Relaxed structures from a DFT study of the etch step (*Ge)(*Si)SiF2 + F(g) → (*Si)SiF3 + *Ge• (F• breaking the Si-Ge back bond, from the Si side; once the site has reacted with 1 F2; Ge in place of one of the site's Si neighbours) on Si(100)-(2×1), with one F on each dimer atom

They can include metastable forms and reference structures, such as a clean host or a free molecule. Learned potentials proposed many of the starting structures, and made any amorphous part.

A slab (F11GeH16Si55), relaxed in r2SCAN+rVV10 with the first 32 atoms held:
83
Lattice="10.8715 0 0 0 10.8715 0 0 0 25" pbc="T T F"
H 0.806 0.806 6.004
H 6.24 0.804 6
H 1.912 1.912 6.004
H 7.35 1.914 6
H 3.523 3.523 6.004
H 8.957 3.522 6
H 4.63 4.63 6.004
H 10.068 4.632 6
H 0.804 6.24 6
H 6.241 6.241 6.004
H 1.914 7.35 6
H 7.348 7.348 6.004
H 3.522 8.957 6
H 8.959 8.959 6.004
H 4.632 10.068 6
H 10.066 10.066 6.004
Si 0 0 6.927
Si 5.436 0 6.927
Si 2.718 2.718 6.927
Si 8.154 2.718 6.927
Si 0 5.436 6.927
Si 5.436 5.436 6.927
Si 2.718 8.154 6.927
Si 8.154 8.154 6.927
Si 4.077 1.359 8.286
Si 9.513 1.359 8.286
Si 1.359 4.077 8.286
Si 6.795 4.077 8.286
Si 4.077 6.795 8.286
Si 9.513 6.795 8.286
Si 1.359 9.513 8.286
Si 6.795 9.513 8.286
Si 8.138 0.02 9.644
Si 5.463 2.7 9.64
Si 10.862 2.736 9.642
Si 2.697 5.459 9.646
Si 0.022 8.138 9.642
Si 5.422 8.154 9.645
Si 2.737 10.854 9.632
Si 8.145 5.429 9.658
Si 1.364 1.351 10.932
Si 4.066 4.06 10.924
Si 9.511 9.508 10.932
Si 9.524 4.092 11.042
Si 6.74 6.767 11.001
Si 4.085 9.512 11.031
Si 6.808 1.369 11.067
Si 1.365 6.808 11.069
Si 0.002 0.003 12.264
Si 2.74 2.705 12.261
Si 8.152 8.147 12.264
Si 8.189 2.74 12.443
Si 0.003 5.447 12.447
Si 5.36 5.369 12.354
Si 2.727 8.193 12.444
Si 5.44 10.853 12.423
Si 9.601 1.339 13.727
Si 4.019 1.36 13.693
Ge 1.438 4.029 13.727
Si 6.788 4.129 13.746
Si 9.481 6.862 13.726
Si 6.89 9.508 13.71
Si 1.309 9.583 13.738
Si 4.116 6.806 13.765
Si 7.687 5.957 14.938
Si 6.013 7.704 14.909
Si 10.368 8.678 14.932
Si 8.691 10.401 14.934
Si 2.231 0.496 14.961
Si 0.541 2.217 14.976
Si 5.442 2.678 14.999
F 1.353 6.183 15.673
Si 2.88 6.609 15.749
F 6.416 1.682 15.779
F 4.606 3.471 16.091
F 2.809 8.133 16.179
F 8.05 5.576 16.449
F 5.633 8.049 16.427
F 2.658 0.135 16.458
F 0.105 2.584 16.469
F 10.689 8.352 16.465
F 8.356 10.711 16.464
F 3.544 5.797 16.91

A slab (F11GeH16Si55, net moment 1 μB), relaxed in r2SCAN+rVV10 with the first 32 atoms held:
83
Lattice="10.8715 0 0 0 10.8715 0 0 0 25" pbc="T T F"
H 0.806 0.806 6.004
H 6.24 0.804 6
H 1.912 1.912 6.004
H 7.35 1.914 6
H 3.523 3.523 6.004
H 8.957 3.522 6
H 4.63 4.63 6.004
H 10.068 4.632 6
H 0.804 6.24 6
H 6.241 6.241 6.004
H 1.914 7.35 6
H 7.348 7.348 6.004
H 3.522 8.957 6
H 8.959 8.959 6.004
H 4.632 10.068 6
H 10.066 10.066 6.004
Si 0 0 6.927
Si 5.436 0 6.927
Si 2.718 2.718 6.927
Si 8.154 2.718 6.927
Si 0 5.436 6.927
Si 5.436 5.436 6.927
Si 2.718 8.154 6.927
Si 8.154 8.154 6.927
Si 4.077 1.359 8.286
Si 9.513 1.359 8.286
Si 1.359 4.077 8.286
Si 6.795 4.077 8.286
Si 4.077 6.795 8.286
Si 9.513 6.795 8.286
Si 1.359 9.513 8.286
Si 6.795 9.513 8.286
Si 8.138 0.019 9.643
Si 5.465 2.7 9.64
Si 10.861 2.736 9.641
Si 2.699 5.458 9.645
Si 0.024 8.138 9.642
Si 5.422 8.155 9.645
Si 2.735 10.854 9.631
Si 8.143 5.429 9.656
Si 1.364 1.353 10.933
Si 4.074 4.067 10.923
Si 9.514 9.51 10.932
Si 9.519 4.091 11.039
Si 6.741 6.769 11.001
Si 4.084 9.513 11.03
Si 6.809 1.369 11.068
Si 1.373 6.811 11.069
Si 2.756 2.699 12.249
Si 0.001 0.005 12.267
Si 8.155 8.148 12.259
Si 8.188 2.737 12.445
Si 5.361 5.377 12.358
Si 10.861 5.458 12.429
Si 2.733 8.194 12.448
Si 5.444 10.851 12.42
Si 9.59 1.329 13.738
Si 4.023 1.355 13.692
Ge 1.385 3.985 13.68
Si 6.788 4.13 13.745
Si 9.476 6.862 13.725
Si 6.894 9.504 13.706
Si 1.308 9.58 13.736
Si 4.129 6.821 13.778
Si 7.682 5.96 14.938
Si 6.014 7.714 14.907
Si 10.368 8.673 14.929
Si 8.682 10.395 14.933
Si 2.229 0.492 14.957
Si 0.523 2.199 14.978
Si 5.423 2.697 14.996
F 1.416 6.085 15.69
F 6.373 1.728 15.834
Si 2.91 6.615 15.767
F 4.544 3.521 16.035
F 2.759 8.14 16.168
F 8.049 5.58 16.448
F 5.635 8.079 16.422
F 2.657 0.137 16.455
F 0.12 2.595 16.472
F 10.697 8.326 16.455
F 8.339 10.706 16.462
F 3.615 5.867 16.948

A slab (F11GeH16Si55, net moment 1 μB), relaxed in r2SCAN+rVV10 with the first 32 atoms held:
83
Lattice="10.8715 0 0 0 10.8715 0 0 0 25" pbc="T T F"
H 0.806 0.806 6.004
H 6.24 0.804 6
H 1.912 1.912 6.004
H 7.35 1.914 6
H 3.523 3.523 6.004
H 8.957 3.522 6
H 4.63 4.63 6.004
H 10.068 4.632 6
H 0.804 6.24 6
H 6.241 6.241 6.004
H 1.914 7.35 6
H 7.348 7.348 6.004
H 3.522 8.957 6
H 8.959 8.959 6.004
H 4.632 10.068 6
H 10.066 10.066 6.004
Si 0 0 6.927
Si 5.436 0 6.927
Si 2.718 2.718 6.927
Si 8.154 2.718 6.927
Si 0 5.436 6.927
Si 5.436 5.436 6.927
Si 2.718 8.154 6.927
Si 8.154 8.154 6.927
Si 4.077 1.359 8.286
Si 9.513 1.359 8.286
Si 1.359 4.077 8.286
Si 6.795 4.077 8.286
Si 4.077 6.795 8.286
Si 9.513 6.795 8.286
Si 1.359 9.513 8.286
Si 6.795 9.513 8.286
Si 8.132 0.016 9.639
Si 5.462 2.699 9.649
Si 10.867 2.734 9.639
Si 8.154 5.42 9.643
Si 2.7 5.453 9.64
Si 0.029 8.133 9.646
Si 5.42 8.163 9.639
Si 2.733 10.857 9.645
Si 4.083 4.095 10.943
Si 9.516 9.517 10.924
Si 1.38 1.38 10.956
Si 9.509 4.078 11.03
Si 6.777 6.798 10.97
Si 4.075 9.496 11.045
Si 6.786 1.342 11.072
Si 1.369 6.782 11.071
Si 10.854 0.028 12.247
Si 2.78 2.722 12.289
Si 5.427 5.422 12.3
Si 8.17 8.153 12.261
Si 8.168 2.719 12.416
Si 10.851 5.429 12.421
Si 2.724 8.159 12.449
Si 5.423 10.822 12.45
Si 4.011 1.344 13.736
Si 9.536 1.3 13.727
Ge 1.397 4.005 13.73
Si 6.772 4.129 13.708
Si 9.49 6.855 13.718
Si 6.851 9.426 13.725
Si 1.276 9.585 13.692
Si 3.807 7.277 14.391
Si 7.735 5.882 14.924
Si 10.361 8.683 14.921
Si 8.645 10.353 14.92
Si 2.181 0.473 14.954
Si 0.464 2.177 14.953
Si 5.55 2.593 14.99
Si 6.074 7.605 15.019
Si 2.416 5.551 15.217
F 3.324 8.456 15.441
F 6.63 1.535 15.514
F 1.123 6.373 15.682
F 4.938 3.252 16.29
F 0.082 2.6 16.446
F 8.143 5.453 16.409
F 2.555 0.124 16.465
F 2.962 4.879 16.538
F 10.663 8.452 16.472
F 8.363 10.647 16.463
F 5.97 8.021 16.564

A slab (F11GeH16Si55), relaxed in r2SCAN+rVV10 with the first 32 atoms held:
83
Lattice="10.8715 0 0 0 10.8715 0 0 0 25" pbc="T T F"
H 0.806 0.806 6.004
H 6.24 0.804 6
H 1.912 1.912 6.004
H 7.35 1.914 6
H 3.523 3.523 6.004
H 8.957 3.522 6
H 4.63 4.63 6.004
H 10.068 4.632 6
H 0.804 6.24 6
H 6.241 6.241 6.004
H 1.914 7.35 6
H 7.348 7.348 6.004
H 3.522 8.957 6
H 8.959 8.959 6.004
H 4.632 10.068 6
H 10.066 10.066 6.004
Si 0 0 6.927
Si 5.436 0 6.927
Si 2.718 2.718 6.927
Si 8.154 2.718 6.927
Si 0 5.436 6.927
Si 5.436 5.436 6.927
Si 2.718 8.154 6.927
Si 8.154 8.154 6.927
Si 4.077 1.359 8.286
Si 9.513 1.359 8.286
Si 1.359 4.077 8.286
Si 6.795 4.077 8.286
Si 4.077 6.795 8.286
Si 9.513 6.795 8.286
Si 1.359 9.513 8.286
Si 6.795 9.513 8.286
Si 8.138 0.02 9.644
Si 5.463 2.7 9.64
Si 10.862 2.736 9.642
Si 2.697 5.459 9.646
Si 0.022 8.138 9.642
Si 5.422 8.154 9.645
Si 2.737 10.854 9.631
Si 8.145 5.429 9.658
Si 1.364 1.351 10.932
Si 4.066 4.06 10.924
Si 9.511 9.509 10.932
Si 9.524 4.092 11.042
Si 6.74 6.767 11.001
Si 4.085 9.512 11.031
Si 6.807 1.369 11.068
Si 1.365 6.808 11.069
Si 0.002 0.003 12.264
Si 2.74 2.705 12.261
Si 8.152 8.147 12.264
Si 8.189 2.74 12.443
Si 0.004 5.447 12.447
Si 5.36 5.369 12.354
Si 2.727 8.193 12.445
Si 5.44 10.853 12.423
Si 9.601 1.339 13.727
Si 4.019 1.36 13.693
Ge 1.438 4.03 13.728
Si 6.788 4.129 13.746
Si 9.481 6.862 13.726
Si 6.89 9.508 13.71
Si 1.309 9.583 13.738
Si 4.116 6.806 13.765
Si 7.687 5.957 14.938
Si 6.014 7.704 14.909
Si 10.368 8.678 14.932
Si 8.691 10.401 14.934
Si 2.231 0.497 14.961
Si 0.54 2.217 14.976
Si 5.442 2.678 14.999
F 1.354 6.181 15.676
Si 2.88 6.61 15.75
F 6.414 1.683 15.78
F 4.604 3.472 16.09
F 2.809 8.134 16.178
F 8.05 5.577 16.449
F 5.634 8.05 16.427
F 2.658 0.135 16.458
F 0.105 2.585 16.469
F 10.689 8.352 16.465
F 8.355 10.711 16.464
F 3.546 5.8 16.912

A slab (F11GeH16Si55, net moment 1 μB), relaxed in r2SCAN+rVV10 with the first 32 atoms held:
83
Lattice="10.8715 0 0 0 10.8715 0 0 0 25" pbc="T T F"
H 0.806 0.806 6.004
H 6.24 0.804 6
H 1.912 1.912 6.004
H 7.35 1.914 6
H 3.523 3.523 6.004
H 8.957 3.522 6
H 4.63 4.63 6.004
H 10.068 4.632 6
H 0.804 6.24 6
H 6.241 6.241 6.004
H 1.914 7.35 6
H 7.348 7.348 6.004
H 3.522 8.957 6
H 8.959 8.959 6.004
H 4.632 10.068 6
H 10.066 10.066 6.004
Si 0 0 6.927
Si 5.436 0 6.927
Si 2.718 2.718 6.927
Si 8.154 2.718 6.927
Si 0 5.436 6.927
Si 5.436 5.436 6.927
Si 2.718 8.154 6.927
Si 8.154 8.154 6.927
Si 4.077 1.359 8.286
Si 9.513 1.359 8.286
Si 1.359 4.077 8.286
Si 6.795 4.077 8.286
Si 4.077 6.795 8.286
Si 9.513 6.795 8.286
Si 1.359 9.513 8.286
Si 6.795 9.513 8.286
Si 8.138 0.019 9.643
Si 5.465 2.7 9.64
Si 10.861 2.736 9.641
Si 2.699 5.458 9.645
Si 0.025 8.137 9.642
Si 5.422 8.154 9.645
Si 2.735 10.854 9.631
Si 8.143 5.428 9.656
Si 1.364 1.353 10.933
Si 4.075 4.068 10.924
Si 9.516 9.511 10.931
Si 9.518 4.09 11.04
Si 6.741 6.769 11
Si 4.084 9.512 11.03
Si 6.809 1.37 11.067
Si 1.373 6.811 11.07
Si 2.756 2.699 12.248
Si 0.001 0.005 12.267
Si 8.157 8.147 12.257
Si 8.188 2.737 12.446
Si 5.361 5.378 12.36
Si 10.861 5.457 12.429
Si 2.733 8.193 12.449
Si 5.444 10.851 12.418
Si 9.59 1.329 13.738
Si 4.023 1.354 13.691
Ge 1.387 3.987 13.681
Si 6.787 4.13 13.746
Si 9.476 6.86 13.725
Si 6.896 9.504 13.702
Si 1.307 9.58 13.736
Si 4.129 6.821 13.781
Si 7.681 5.961 14.939
Si 6.014 7.717 14.906
Si 10.368 8.672 14.929
Si 8.682 10.394 14.933
Si 2.229 0.492 14.956
Si 0.523 2.2 14.976
Si 5.413 2.705 14.996
F 1.443 6.049 15.729
Si 2.925 6.614 15.78
F 6.352 1.748 15.858
F 4.518 3.541 16.011
F 2.746 8.141 16.162
F 8.048 5.582 16.449
F 5.637 8.092 16.419
F 2.657 0.137 16.454
F 0.122 2.599 16.471
F 10.698 8.318 16.454
F 8.333 10.709 16.459
F 3.662 5.901 16.963

A slab (F11GeH16Si55, net moment 1 μB), relaxed in r2SCAN+rVV10 with the first 32 atoms held:
83
Lattice="10.8715 0 0 0 10.8715 0 0 0 25" pbc="T T F"
H 0.806 0.806 6.004
H 6.24 0.804 6
H 1.912 1.912 6.004
H 7.35 1.914 6
H 3.523 3.523 6.004
H 8.958 3.522 6
H 4.63 4.63 6.004
H 10.068 4.632 6
H 0.804 6.24 6
H 6.241 6.241 6.004
H 7.348 7.348 6.004
H 1.914 7.35 6
H 3.522 8.958 6
H 8.959 8.959 6.004
H 4.632 10.068 6
H 10.066 10.066 6.004
Si 0 0 6.927
Si 5.436 0 6.927
Si 2.718 2.718 6.927
Si 8.154 2.718 6.927
Si 0 5.436 6.927
Si 5.436 5.436 6.927
Si 2.718 8.154 6.927
Si 8.154 8.154 6.927
Si 4.077 1.359 8.286
Si 9.513 1.359 8.286
Si 1.359 4.077 8.286
Si 6.795 4.077 8.286
Si 4.077 6.795 8.286
Si 9.513 6.795 8.286
Si 1.359 9.513 8.286
Si 6.795 9.513 8.286
Si 8.138 0.02 9.643
Si 5.465 2.7 9.64
Si 10.861 2.737 9.641
Si 2.699 5.459 9.645
Si 0.025 8.137 9.641
Si 5.422 8.155 9.645
Si 2.735 10.854 9.631
Si 8.143 5.429 9.656
Si 1.364 1.352 10.933
Si 4.074 4.067 10.924
Si 9.515 9.51 10.93
Si 9.518 4.091 11.04
Si 6.741 6.769 11.001
Si 4.084 9.512 11.031
Si 6.809 1.37 11.067
Si 1.372 6.811 11.069
Si 2.754 2.699 12.25
Si 0.001 0.005 12.266
Si 8.156 8.148 12.258
Si 8.188 2.738 12.445
Si 5.36 5.377 12.359
Si 10.862 5.458 12.43
Si 2.732 8.193 12.449
Si 5.444 10.851 12.418
Si 9.592 1.33 13.736
Si 4.024 1.355 13.69
Ge 1.39 3.991 13.684
Si 6.788 4.13 13.747
Si 9.476 6.862 13.725
Si 6.897 9.506 13.703
Si 1.308 9.581 13.736
Si 4.128 6.82 13.781
Si 7.681 5.962 14.938
Si 6.014 7.717 14.904
Si 10.369 8.674 14.929
Si 8.683 10.397 14.932
Si 2.229 0.494 14.954
Si 0.525 2.202 14.975
Si 5.409 2.708 14.996
F 1.442 6.05 15.734
Si 2.924 6.613 15.78
F 6.343 1.754 15.867
F 4.508 3.548 16.004
F 2.747 8.141 16.159
F 8.048 5.584 16.449
F 5.635 8.091 16.418
F 2.658 0.14 16.453
F 0.121 2.593 16.47
F 10.699 8.321 16.454
F 8.333 10.716 16.457
F 3.663 5.901 16.963

A slab (F11GeH16Si55), relaxed in r2SCAN+rVV10 with the first 32 atoms held:
83
Lattice="10.8715 0 0 0 10.8715 0 0 0 25" pbc="T T F"
H 0.806 0.806 6.004
H 6.24 0.804 6
H 1.912 1.912 6.004
H 7.35 1.914 6
H 3.523 3.523 6.004
H 8.957 3.522 6
H 4.63 4.63 6.004
H 10.068 4.632 6
H 0.804 6.24 6
H 6.241 6.241 6.004
H 1.914 7.35 6
H 7.348 7.348 6.004
H 3.522 8.957 6
H 8.959 8.959 6.004
H 4.632 10.068 6
H 10.066 10.066 6.004
Si 0 0 6.927
Si 5.436 0 6.927
Si 2.718 2.718 6.927
Si 8.154 2.718 6.927
Si 0 5.436 6.927
Si 5.436 5.436 6.927
Si 2.718 8.154 6.927
Si 8.154 8.154 6.927
Si 4.077 1.359 8.286
Si 9.513 1.359 8.286
Si 1.359 4.077 8.286
Si 6.795 4.077 8.286
Si 4.077 6.795 8.286
Si 9.513 6.795 8.286
Si 1.359 9.513 8.286
Si 6.795 9.513 8.286
Si 8.138 0.02 9.644
Si 5.463 2.7 9.64
Si 10.862 2.736 9.642
Si 2.697 5.459 9.646
Si 0.022 8.138 9.642
Si 5.422 8.154 9.645
Si 2.737 10.854 9.631
Si 8.145 5.429 9.658
Si 1.364 1.351 10.932
Si 4.066 4.06 10.924
Si 9.511 9.509 10.932
Si 9.524 4.091 11.042
Si 6.74 6.767 11.001
Si 4.085 9.512 11.031
Si 6.807 1.369 11.068
Si 1.365 6.808 11.069
Si 0.002 0.003 12.264
Si 2.74 2.705 12.261
Si 8.152 8.147 12.264
Si 8.189 2.74 12.443
Si 0.004 5.447 12.447
Si 5.36 5.368 12.354
Si 2.727 8.193 12.444
Si 5.44 10.853 12.423
Si 9.601 1.339 13.727
Si 4.019 1.361 13.693
Ge 1.438 4.03 13.728
Si 6.788 4.129 13.746
Si 9.481 6.862 13.726
Si 6.89 9.508 13.71
Si 1.309 9.583 13.738
Si 4.116 6.806 13.765
Si 7.688 5.957 14.938
Si 6.014 7.704 14.909
Si 10.368 8.678 14.932
Si 8.691 10.401 14.935
Si 2.231 0.496 14.961
Si 0.54 2.217 14.976
Si 5.443 2.678 14.999
F 1.353 6.182 15.674
Si 2.88 6.609 15.749
F 6.416 1.681 15.778
F 4.606 3.47 16.092
F 2.809 8.133 16.179
F 8.05 5.577 16.449
F 5.634 8.049 16.427
F 2.658 0.135 16.458
F 0.105 2.585 16.469
F 10.689 8.352 16.465
F 8.356 10.711 16.464
F 3.545 5.797 16.91

A slab (F11GeH16Si55, net moment 1 μB), relaxed in r2SCAN+rVV10 with the first 32 atoms held:
83
Lattice="10.8715 0 0 0 10.8715 0 0 0 25" pbc="T T F"
H 0.806 0.806 6.004
H 6.24 0.804 6
H 1.912 1.912 6.004
H 7.35 1.914 6
H 3.523 3.523 6.004
H 8.957 3.522 6
H 4.63 4.63 6.004
H 10.068 4.632 6
H 0.804 6.24 6
H 6.241 6.241 6.004
H 1.914 7.35 6
H 7.348 7.348 6.004
H 3.522 8.957 6
H 8.959 8.959 6.004
H 4.632 10.068 6
H 10.066 10.066 6.004
Si 0 0 6.927
Si 5.436 0 6.927
Si 2.718 2.718 6.927
Si 8.154 2.718 6.927
Si 0 5.436 6.927
Si 5.436 5.436 6.927
Si 2.718 8.154 6.927
Si 8.154 8.154 6.927
Si 4.077 1.359 8.286
Si 9.513 1.359 8.286
Si 1.359 4.077 8.286
Si 6.795 4.077 8.286
Si 4.077 6.795 8.286
Si 9.513 6.795 8.286
Si 1.359 9.513 8.286
Si 6.795 9.513 8.286
Si 8.138 0.019 9.643
Si 5.465 2.7 9.64
Si 10.861 2.736 9.641
Si 2.699 5.458 9.645
Si 0.025 8.137 9.642
Si 5.422 8.154 9.645
Si 2.735 10.854 9.631
Si 8.143 5.428 9.656
Si 1.365 1.353 10.933
Si 4.075 4.068 10.924
Si 9.516 9.511 10.931
Si 9.518 4.09 11.04
Si 6.742 6.769 11
Si 4.084 9.512 11.03
Si 6.809 1.37 11.067
Si 1.373 6.81 11.07
Si 2.755 2.699 12.248
Si 0.001 0.005 12.267
Si 8.157 8.147 12.257
Si 8.188 2.737 12.446
Si 5.361 5.378 12.359
Si 10.862 5.455 12.429
Si 2.733 8.193 12.449
Si 5.444 10.851 12.418
Si 9.59 1.329 13.738
Si 4.022 1.354 13.691
Ge 1.39 3.989 13.683
Si 6.788 4.13 13.745
Si 9.476 6.86 13.724
Si 6.896 9.504 13.702
Si 1.308 9.58 13.736
Si 4.13 6.822 13.781
Si 7.681 5.961 14.938
Si 6.015 7.717 14.906
Si 10.368 8.672 14.928
Si 8.682 10.394 14.932
Si 2.229 0.492 14.956
Si 0.523 2.2 14.975
Si 5.415 2.703 14.995
F 1.438 6.058 15.721
Si 2.922 6.616 15.777
F 6.357 1.744 15.853
F 4.523 3.538 16.015
F 2.749 8.144 16.162
F 8.048 5.582 16.449
F 5.638 8.091 16.42
F 2.656 0.136 16.454
F 0.122 2.6 16.469
F 10.698 8.319 16.454
F 8.334 10.708 16.459
F 3.654 5.896 16.959

A slab (F11GeH16Si55), relaxed in r2SCAN+rVV10 with the first 32 atoms held:
83
Lattice="10.8715 0 0 0 10.8715 0 0 0 25" pbc="T T F"
H 0.806 0.806 6.004
H 6.24 0.804 6
H 1.912 1.912 6.004
H 7.35 1.914 6
H 3.523 3.523 6.004
H 8.957 3.522 6
H 4.63 4.63 6.004
H 10.068 4.632 6
H 0.804 6.24 6
H 6.241 6.241 6.004
H 1.914 7.35 6
H 7.348 7.348 6.004
H 3.522 8.957 6
H 8.959 8.959 6.004
H 4.632 10.068 6
H 10.066 10.066 6.004
Si 0 0 6.927
Si 5.436 0 6.927
Si 2.718 2.718 6.927
Si 8.154 2.718 6.927
Si 0 5.436 6.927
Si 5.436 5.436 6.927
Si 2.718 8.154 6.927
Si 8.154 8.154 6.927
Si 4.077 1.359 8.286
Si 9.513 1.359 8.286
Si 1.359 4.077 8.286
Si 6.795 4.077 8.286
Si 4.077 6.795 8.286
Si 9.513 6.795 8.286
Si 1.359 9.513 8.286
Si 6.795 9.513 8.286
Si 8.138 0.02 9.644
Si 5.463 2.701 9.64
Si 10.862 2.736 9.642
Si 2.698 5.459 9.647
Si 0.022 8.138 9.64
Si 5.422 8.154 9.646
Si 2.737 10.853 9.632
Si 8.145 5.429 9.659
Si 1.364 1.352 10.932
Si 4.067 4.06 10.926
Si 9.512 9.509 10.93
Si 9.523 4.091 11.043
Si 6.74 6.767 11.002
Si 4.084 9.51 11.032
Si 6.808 1.37 11.066
Si 1.365 6.809 11.069
Si 0.002 0.003 12.263
Si 2.74 2.706 12.262
Si 8.155 8.147 12.262
Si 8.188 2.739 12.444
Si 0.003 5.448 12.446
Si 5.361 5.369 12.357
Si 2.726 8.191 12.447
Si 5.441 10.853 12.42
Si 9.603 1.339 13.727
Si 4.021 1.358 13.69
Ge 1.438 4.033 13.727
Si 6.788 4.127 13.749
Si 9.479 6.861 13.727
Si 6.893 9.509 13.704
Si 1.308 9.584 13.738
Si 4.112 6.803 13.771
Si 7.684 5.959 14.94
Si 6.013 7.71 14.905
Si 10.369 8.677 14.933
Si 8.69 10.402 14.934
Si 2.23 0.498 14.959
Si 0.542 2.22 14.975
Si 5.416 2.699 15
F 6.359 1.732 15.847
F 1.415 6.098 15.777
Si 2.915 6.613 15.783
F 4.534 3.528 16.031
F 2.781 8.148 16.153
F 5.633 8.075 16.419
F 2.657 0.14 16.457
F 0.106 2.584 16.468
F 8.048 5.581 16.452
F 10.697 8.337 16.461
F 8.342 10.722 16.459
F 3.663 5.89 16.953

A slab (F11GeH16Si55, net moment 1 μB), relaxed in r2SCAN+rVV10 with the first 32 atoms held:
83
Lattice="10.8715 0 0 0 10.8715 0 0 0 25" pbc="T T F"
H 0.806 0.806 6.004
H 6.24 0.804 6
H 1.912 1.912 6.004
H 7.35 1.914 6
H 3.523 3.523 6.004
H 8.957 3.522 6
H 4.63 4.63 6.004
H 10.068 4.632 6
H 0.804 6.24 6
H 6.241 6.241 6.004
H 1.914 7.35 6
H 7.348 7.348 6.004
H 3.522 8.957 6
H 8.959 8.959 6.004
H 4.632 10.068 6
H 10.066 10.066 6.004
Si 0 0 6.927
Si 5.436 0 6.927
Si 2.718 2.718 6.927
Si 8.154 2.718 6.927
Si 0 5.436 6.927
Si 5.436 5.436 6.927
Si 2.718 8.154 6.927
Si 8.154 8.154 6.927
Si 4.077 1.359 8.286
Si 9.513 1.359 8.286
Si 1.359 4.077 8.286
Si 6.795 4.077 8.286
Si 4.077 6.795 8.286
Si 9.513 6.795 8.286
Si 1.359 9.513 8.286
Si 6.795 9.513 8.286
Si 8.138 0.019 9.643
Si 5.465 2.7 9.64
Si 10.86 2.736 9.641
Si 2.699 5.458 9.645
Si 0.025 8.137 9.641
Si 5.422 8.154 9.645
Si 2.735 10.854 9.631
Si 8.143 5.429 9.656
Si 1.364 1.353 10.933
Si 4.075 4.068 10.924
Si 9.516 9.511 10.93
Si 9.518 4.09 11.04
Si 6.741 6.769 11
Si 4.083 9.511 11.031
Si 6.809 1.37 11.067
Si 1.373 6.811 11.07
Si 2.756 2.699 12.248
Si 0.001 0.005 12.267
Si 8.157 8.147 12.256
Si 8.187 2.737 12.447
Si 5.361 5.378 12.36
Si 10.861 5.458 12.429
Si 5.444 10.851 12.417
Si 2.732 8.192 12.451
Si 9.591 1.329 13.738
Si 4.024 1.353 13.69
Ge 1.387 3.988 13.68
Si 6.787 4.13 13.748
Si 9.475 6.861 13.725
Si 6.897 9.505 13.7
Si 1.307 9.58 13.737
Si 4.128 6.819 13.783
Si 7.68 5.962 14.939
Si 6.014 7.72 14.904
Si 10.368 8.672 14.929
Si 8.681 10.395 14.932
Si 2.229 0.493 14.955
Si 0.524 2.201 14.976
Si 5.402 2.714 14.996
F 1.463 6.02 15.757
Si 2.935 6.61 15.789
F 6.328 1.77 15.886
F 4.489 3.564 15.985
F 2.737 8.139 16.156
F 8.048 5.585 16.45
F 5.637 8.101 16.417
F 2.657 0.138 16.454
F 0.123 2.598 16.471
F 10.699 8.314 16.453
F 8.326 10.714 16.457
F 3.695 5.924 16.974
